Relaxed surfaces of Hf2B3 (Cmcm)

Miller indices refer to the conventional cell with roughly a = 3.5 Å, b = 20.1 Å, c = 3.2 Å. A slab's termination, or an adsorbate's site, needn't be the most stable one. Unless it was free, the lattice is the bulk crystal's, which may come from another functional.

A (010) slab (6 B and 4 Hf atoms), relaxed in RPBE:
10
Lattice="3.1931 0 0 0 3.5089 0 0 0 23.2043" pbc="T T F"
Hf 2.395 0 7.552
B 0.798 1.754 8.388
B 2.395 1.754 9.301
Hf 0.798 0 10.227
B 2.395 1.754 11.15
B 0.798 1.754 12.054
Hf 2.395 0 12.977
B 0.798 1.754 13.904
B 2.395 1.754 14.817
Hf 0.798 0 15.653

A (010) slab with H added as an adsorbate (24 B, 1 H and 16 Hf atoms), relaxed in RPBE with the first 20 atoms held:
41
Lattice="0 7.0178 0 -6.3861 -3.5089 0 0 0 23.2043" pbc="T T F"
Hf -3.991 0 6.302
Hf -0.798 0 6.302
Hf -3.991 3.509 6.302
Hf -0.798 3.509 6.302
B -5.588 -1.754 7.138
B -5.588 1.754 7.138
B -2.395 1.754 7.138
B -2.395 5.263 7.138
B -3.991 -1.754 8.051
B -3.991 1.754 8.051
B -0.798 1.754 8.051
B -0.798 5.263 8.051
Hf -5.588 0 8.977
Hf -2.395 0 8.977
Hf -5.588 3.509 8.977
Hf -2.395 3.509 8.977
B -3.991 -1.754 9.9
B -3.991 1.754 9.9
B -0.798 1.754 9.9
B -0.798 5.263 9.9
B -5.586 -1.756 10.805
B -5.585 1.756 10.805
B -2.397 1.753 10.805
B -2.397 5.265 10.805
Hf -3.989 0 11.728
Hf -0.798 0 11.728
Hf -3.993 3.509 11.728
Hf -0.798 3.509 11.719
B -5.586 -1.755 12.653
B -5.586 1.755 12.653
B -2.397 1.754 12.653
B -2.396 5.264 12.653
B -0.798 1.78 13.542
B -0.798 5.237 13.541
B -3.991 -1.755 13.58
B -3.991 1.754 13.58
Hf -5.585 0 14.383
Hf -2.31 0 14.441
Hf -5.673 3.509 14.441
Hf -2.397 3.509 14.383
H -0.798 0 15.837

A (010) slab with H added as an adsorbate (24 B, 1 H and 16 Hf atoms), relaxed in RPBE with the first 20 atoms held:
41
Lattice="0 7.0178 0 -6.3861 -3.5089 0 0 0 23.2043" pbc="T T F"
Hf -3.991 0 6.302
Hf -0.798 0 6.302
Hf -3.991 3.509 6.302
Hf -0.798 3.509 6.302
B -5.588 -1.754 7.138
B -5.588 1.754 7.138
B -2.395 1.754 7.138
B -2.395 5.263 7.138
B -3.991 -1.754 8.051
B -3.991 1.754 8.051
B -0.798 1.754 8.051
B -0.798 5.263 8.051
Hf -5.588 0 8.977
Hf -2.395 0 8.977
Hf -5.588 3.509 8.977
Hf -2.395 3.509 8.977
B -3.991 -1.754 9.9
B -3.991 1.754 9.9
B -0.798 1.754 9.9
B -0.798 5.263 9.9
B -5.588 -1.756 10.806
B -5.588 1.756 10.806
B -2.395 1.754 10.802
B -2.395 5.263 10.802
Hf -3.995 0 11.723
Hf -0.801 0 11.725
Hf -3.988 3.509 11.725
Hf -0.794 3.509 11.723
B -2.395 1.754 12.649
B -2.395 5.263 12.649
B -5.588 -1.752 12.655
B -5.588 1.752 12.655
B -3.989 -1.753 13.564
B -3.989 1.753 13.564
B -0.801 1.756 13.564
B -0.801 5.262 13.564
Hf -5.588 0 14.386
Hf -2.388 0 14.381
Hf -2.401 3.509 14.381
Hf -5.588 3.509 14.464
H -5.588 3.509 16.396

A (010) slab with Cl added as an adsorbate (24 B, 1 Cl and 16 Hf atoms), relaxed in RPBE with the first 20 atoms held:
41
Lattice="0 7.0178 0 -6.3861 -3.5089 0 0 0 23.2043" pbc="T T F"
Hf -3.991 0 6.302
Hf -0.798 0 6.302
Hf -3.991 3.509 6.302
Hf -0.798 3.509 6.302
B -5.588 -1.754 7.138
B -5.588 1.754 7.138
B -2.395 1.754 7.138
B -2.395 5.263 7.138
B -3.991 -1.754 8.051
B -3.991 1.754 8.051
B -0.798 1.754 8.051
B -0.798 5.263 8.051
Hf -5.588 0 8.977
Hf -2.395 0 8.977
Hf -5.588 3.509 8.977
Hf -2.395 3.509 8.977
B -3.991 -1.754 9.9
B -3.991 1.754 9.9
B -0.798 1.754 9.9
B -0.798 5.263 9.9
B -5.585 -1.758 10.804
B -5.585 1.757 10.804
B -2.397 1.751 10.804
B -2.397 5.266 10.804
Hf -3.993 0 11.73
Hf -0.798 0 11.727
Hf -3.99 3.509 11.73
Hf -0.798 3.509 11.725
B -5.588 -1.759 12.653
B -5.588 1.758 12.652
B -2.395 1.751 12.652
B -2.395 5.267 12.653
B -0.798 1.767 13.549
B -0.798 5.251 13.549
B -3.991 -1.755 13.581
B -3.991 1.754 13.581
Hf -5.59 0 14.377
Hf -2.349 0 14.443
Hf -5.635 3.508 14.443
Hf -2.392 3.508 14.377
Cl -0.799 -0.001 16.594

A (010) slab with Cl added as an adsorbate (24 B, 1 Cl and 16 Hf atoms), relaxed in RPBE with the first 20 atoms held:
41
Lattice="0 7.0178 0 -6.3861 -3.5089 0 0 0 23.2043" pbc="T T F"
Hf -3.991 0 6.302
Hf -0.798 0 6.302
Hf -3.991 3.509 6.302
Hf -0.798 3.509 6.302
B -5.588 -1.754 7.138
B -5.588 1.754 7.138
B -2.395 1.754 7.138
B -2.395 5.263 7.138
B -3.991 -1.754 8.051
B -3.991 1.754 8.051
B -0.798 1.754 8.051
B -0.798 5.263 8.051
Hf -5.588 0 8.977
Hf -2.395 0 8.977
Hf -5.588 3.509 8.977
Hf -2.395 3.509 8.977
B -3.991 -1.754 9.9
B -3.991 1.754 9.9
B -0.798 1.754 9.9
B -0.798 5.263 9.9
B -5.588 -1.758 10.804
B -5.588 1.758 10.804
B -2.395 1.754 10.804
B -2.395 5.263 10.804
Hf -3.997 0 11.723
Hf -0.801 0 11.725
Hf -3.989 3.509 11.725
Hf -0.793 3.509 11.723
B -2.395 1.754 12.65
B -2.395 5.263 12.65
B -5.588 -1.756 12.657
B -5.588 1.756 12.657
B -3.988 -1.753 13.571
B -3.988 1.753 13.571
B -0.801 1.756 13.571
B -0.801 5.262 13.571
Hf -5.588 0 14.381
Hf -2.397 0 14.378
Hf -2.393 3.509 14.378
Hf -5.588 3.509 14.474
Cl -5.588 3.509 16.91

A (010) slab with H added as an adsorbate (24 B, 1 H and 16 Hf atoms), relaxed in r2SCAN with the first 20 atoms held:
41
Lattice="0 6.9581 0 -6.3365 -3.479 0 0 0 23.1371" pbc="T T F"
Hf -3.96 0 6.307
Hf -0.792 0 6.307
Hf -3.96 3.479 6.307
Hf -0.792 3.479 6.307
B -5.544 -1.74 7.125
B -5.544 1.74 7.125
B -2.376 1.74 7.125
B -2.376 5.219 7.125
B -3.96 -1.74 8.036
B -3.96 1.74 8.036
B -0.792 1.74 8.036
B -0.792 5.219 8.036
Hf -5.544 0 8.956
Hf -2.376 0 8.956
Hf -5.544 3.479 8.956
Hf -2.376 3.479 8.956
B -3.96 -1.74 9.87
B -3.96 1.74 9.87
B -0.792 1.74 9.87
B -0.792 5.219 9.87
B -5.546 -1.741 10.767
B -5.546 1.741 10.767
B -2.374 1.741 10.767
B -2.374 5.217 10.767
Hf -3.96 0 11.672
Hf -0.789 0 11.682
Hf -3.96 3.479 11.683
Hf -0.795 3.479 11.682
B -5.546 -1.739 12.6
B -5.546 1.739 12.6
B -2.374 1.739 12.6
B -2.374 5.219 12.6
B -3.96 -1.711 13.487
B -3.96 1.711 13.487
B -0.792 1.74 13.523
B -0.792 5.219 13.523
Hf -5.548 0 14.31
Hf -2.372 0 14.31
Hf -5.46 3.48 14.369
Hf -2.46 3.48 14.369
H -3.96 3.482 15.75

A (010) slab with H added as an adsorbate (24 B, 1 H and 16 Hf atoms), relaxed in r2SCAN with the first 20 atoms held:
41
Lattice="0 6.9581 0 -6.3365 -3.479 0 0 0 23.1371" pbc="T T F"
Hf -3.96 0 6.307
Hf -0.792 0 6.307
Hf -3.96 3.479 6.307
Hf -0.792 3.479 6.307
B -5.544 -1.74 7.125
B -5.544 1.74 7.125
B -2.376 1.74 7.125
B -2.376 5.219 7.125
B -3.96 -1.74 8.036
B -3.96 1.74 8.036
B -0.792 1.74 8.036
B -0.792 5.219 8.036
Hf -5.544 0 8.956
Hf -2.376 0 8.956
Hf -5.544 3.479 8.956
Hf -2.376 3.479 8.956
B -3.96 -1.74 9.87
B -3.96 1.74 9.87
B -0.792 1.74 9.87
B -0.792 5.219 9.87
B -5.544 -1.741 10.768
B -5.544 1.741 10.768
B -2.376 1.74 10.766
B -2.376 5.219 10.766
Hf -3.964 0 11.678
Hf -0.796 0 11.679
Hf -3.957 3.479 11.679
Hf -0.789 3.479 11.678
B -5.544 -1.736 12.602
B -5.544 1.736 12.602
B -2.376 1.74 12.596
B -2.376 5.219 12.596
B -3.956 -1.737 13.511
B -3.956 1.737 13.511
B -0.797 1.742 13.511
B -0.797 5.216 13.511
Hf -5.544 0 14.314
Hf -2.371 0 14.309
Hf -2.382 3.479 14.309
Hf -5.544 3.479 14.386
H -5.544 3.479 16.3

A (010) slab with Cl added as an adsorbate (24 B, 1 Cl and 16 Hf atoms), relaxed in r2SCAN with the first 20 atoms held:
41
Lattice="0 6.9581 0 -6.3365 -3.479 0 0 0 23.1371" pbc="T T F"
Hf -3.96 0 6.307
Hf -0.792 0 6.307
Hf -3.96 3.479 6.307
Hf -0.792 3.479 6.307
B -5.544 -1.74 7.125
B -5.544 1.74 7.125
B -2.376 1.74 7.125
B -2.376 5.219 7.125
B -3.96 -1.74 8.036
B -3.96 1.74 8.036
B -0.792 1.74 8.036
B -0.792 5.219 8.036
Hf -5.544 0 8.956
Hf -2.376 0 8.956
Hf -5.544 3.479 8.956
Hf -2.376 3.479 8.956
B -3.96 -1.74 9.87
B -3.96 1.74 9.87
B -0.792 1.74 9.87
B -0.792 5.219 9.87
B -5.542 -1.737 10.767
B -5.542 1.737 10.767
B -2.379 1.742 10.767
B -2.379 5.216 10.767
Hf -3.96 0 11.684
Hf -0.792 0 11.677
Hf -3.961 3.479 11.683
Hf -0.792 3.479 11.682
B -5.544 -1.736 12.6
B -5.544 1.735 12.6
B -2.376 1.743 12.6
B -2.376 5.215 12.6
B -3.96 -1.739 13.527
B -3.96 1.74 13.527
B -0.792 1.725 13.494
B -0.792 5.233 13.494
Hf -2.371 0 14.305
Hf -5.549 3.479 14.305
Hf -5.595 0 14.375
Hf -2.326 3.479 14.375
Cl -0.792 3.479 16.49

A (010) slab with Cl added as an adsorbate (24 B, 1 Cl and 16 Hf atoms), relaxed in r2SCAN with the first 20 atoms held:
41
Lattice="0 6.9581 0 -6.3365 -3.479 0 0 0 23.1371" pbc="T T F"
Hf -3.96 0 6.307
Hf -0.792 0 6.307
Hf -3.96 3.479 6.307
Hf -0.792 3.479 6.307
B -5.544 -1.74 7.125
B -5.544 1.74 7.125
B -2.376 1.74 7.125
B -2.376 5.219 7.125
B -3.96 -1.74 8.036
B -3.96 1.74 8.036
B -0.792 1.74 8.036
B -0.792 5.219 8.036
Hf -5.544 0 8.956
Hf -2.376 0 8.956
Hf -5.544 3.479 8.956
Hf -2.376 3.479 8.956
B -3.96 -1.74 9.87
B -3.96 1.74 9.87
B -0.792 1.74 9.87
B -0.792 5.219 9.87
B -5.544 -1.742 10.767
B -5.544 1.742 10.767
B -2.376 1.74 10.767
B -2.376 5.219 10.767
Hf -3.965 0 11.678
Hf -0.795 0 11.679
Hf -3.958 3.479 11.679
Hf -0.787 3.479 11.678
B -5.544 -1.74 12.604
B -5.544 1.74 12.604
B -2.376 1.74 12.598
B -2.376 5.219 12.598
B -3.957 -1.738 13.516
B -3.957 1.738 13.516
B -0.795 1.741 13.516
B -0.795 5.217 13.516
Hf -5.544 0 14.311
Hf -2.376 0 14.308
Hf -2.376 3.479 14.308
Hf -5.544 3.479 14.394
Cl -5.544 3.479 16.8
